Relaxed point defects in NiAlGaO4 (P4122)

Each is one defect in a periodic cell, named by the atoms that it adds and removes. Nearby atoms may have rearranged, and its site needn't be the most stable one. Unless it was free, the lattice is the bulk crystal's, which may come from another functional.

One O vacancy (Al16Ga16Ni16O63), relaxed in r2SCAN:
111
Lattice="5.7665 5.7665 -8.0909 5.7665 -5.7665 -8.0909 -5.7665 -5.7665 -8.0909" pbc="T T T"
Ga 7.192 -4.314 -21.222
O 4.232 -5.872 -20.202
Ga 4.304 -4.302 -19.217
O 2.802 -7.299 -18.319
O 2.803 -1.533 -18.33
O 5.878 -4.229 -18.236
Al 7.196 -2.881 -18.206
O 5.876 -1.532 -18.181
O 2.805 -4.236 -18.084
Ga 4.303 -1.467 -17.196
O 1.537 -8.736 -16.297
O 1.539 -2.966 -16.304
O 7.307 -2.959 -16.305
O 1.545 -5.662 -16.157
O 4.252 -5.675 -16.188
Al 2.897 -4.35 -16.174
Ni 0.006 -4.331 -16.183
Ni 5.783 -4.335 -16.184
O 4.239 -2.97 -16.063
Ga 1.467 -7.228 -15.175
Ga 1.464 -1.469 -15.171
Ga 7.235 -1.461 -15.173
O 2.996 -4.267 -14.276
O -0.096 -7.3 -14.184
Ni -1.436 -5.769 -14.163
Ni 4.453 -5.846 -14.152
Al -1.418 -2.882 -14.163
Al 4.345 -2.9 -14.157
O -0.105 -1.53 -14.185
O 5.662 -1.539 -14.185
Ni 4.334 -0.013 -14.165
Ni 10.093 0.001 -14.163
O -0.122 -9.995 -14.134
O -0.095 -4.23 -14.135
O 5.674 -4.24 -14.129
O 2.999 -7.305 -14.045
O 2.967 -1.545 -14.04
O 8.732 -1.534 -14.04
Ga 1.481 -4.301 -13.154
Ga 7.229 1.476 -13.151
O -1.53 -8.566 -12.253
O -1.535 -2.8 -12.257
O 4.236 -2.802 -12.256
O 1.546 -5.872 -12.166
O 1.53 -0.112 -12.154
O 7.296 -0.099 -12.167
Ni 0.004 -7.197 -12.138
Al 2.89 -7.178 -12.131
O -1.529 -5.867 -12.109
O 4.251 -5.873 -12.126
Ni -0.001 -1.439 -12.135
Al 2.881 -1.429 -12.133
Ni 5.765 -1.431 -12.133
Al 8.651 -1.42 -12.137
O 4.23 -0.1 -12.12
O 1.545 -8.565 -12.025
O 1.536 -2.805 -12.013
O 7.301 -2.795 -12.014
Ga -1.458 -4.299 -11.126
Ga 4.303 -4.298 -11.122
Ga 4.309 1.463 -11.121
O 2.807 -7.295 -10.24
O 2.803 -1.532 -10.236
Ni 1.433 -5.761 -10.111
O 0.104 -4.229 -10.133
O 5.873 -4.232 -10.14
Al 1.423 -2.873 -10.089
Al 7.187 -2.879 -10.112
O 0.098 -1.535 -10.094
O 5.866 -1.533 -10.081
Ni 1.434 -0.006 -10.096
Ni 7.2 0 -10.114
O 5.879 1.536 -10.145
Al 7.19 2.89 -10.122
O 5.864 4.229 -10.133
O -2.964 -4.23 -9.994
O 2.801 -4.23 -9.993
O 2.807 1.537 -10
Ga -1.46 -1.467 -9.099
Ga 4.287 -1.462 -9.088
Ga 4.313 4.307 -9.11
O 1.521 -2.949 -8.193
O -4.242 -5.671 -8.076
O -1.537 -5.66 -8.114
O 1.526 -5.654 -8.06
O 4.224 -5.658 -8.121
Al -2.897 -4.36 -8.104
Ni 0.002 -4.317 -8.086
Al 2.866 -4.32 -8.083
Ni 5.758 -4.334 -8.091
O 1.538 0.106 -8.062
O 4.244 0.115 -8.118
Al 2.882 1.414 -8.089
O 4.235 -2.967 -7.97
O 4.24 2.805 -7.977
O -1.538 -2.955 -7.936
Ga 1.253 -1.429 -6.928
O -2.841 -4.267 -6.186
O 2.961 -4.235 -6.184
O 2.976 1.541 -6.188
Al 4.321 -2.867 -6.073
O -0.124 -4.183 -6.034
Al -1.533 -2.959 -6.045
O 2.962 -1.521 -5.946
Ga 1.481 1.473 -5.058
O -1.519 -2.791 -4.184
Ni 0.011 -1.412 -4.159
Al 2.892 -1.42 -4.058
O 1.534 -0.098 -4.071
O 1.526 -2.788 -3.939
Ni 1.426 -0.005 -2.035
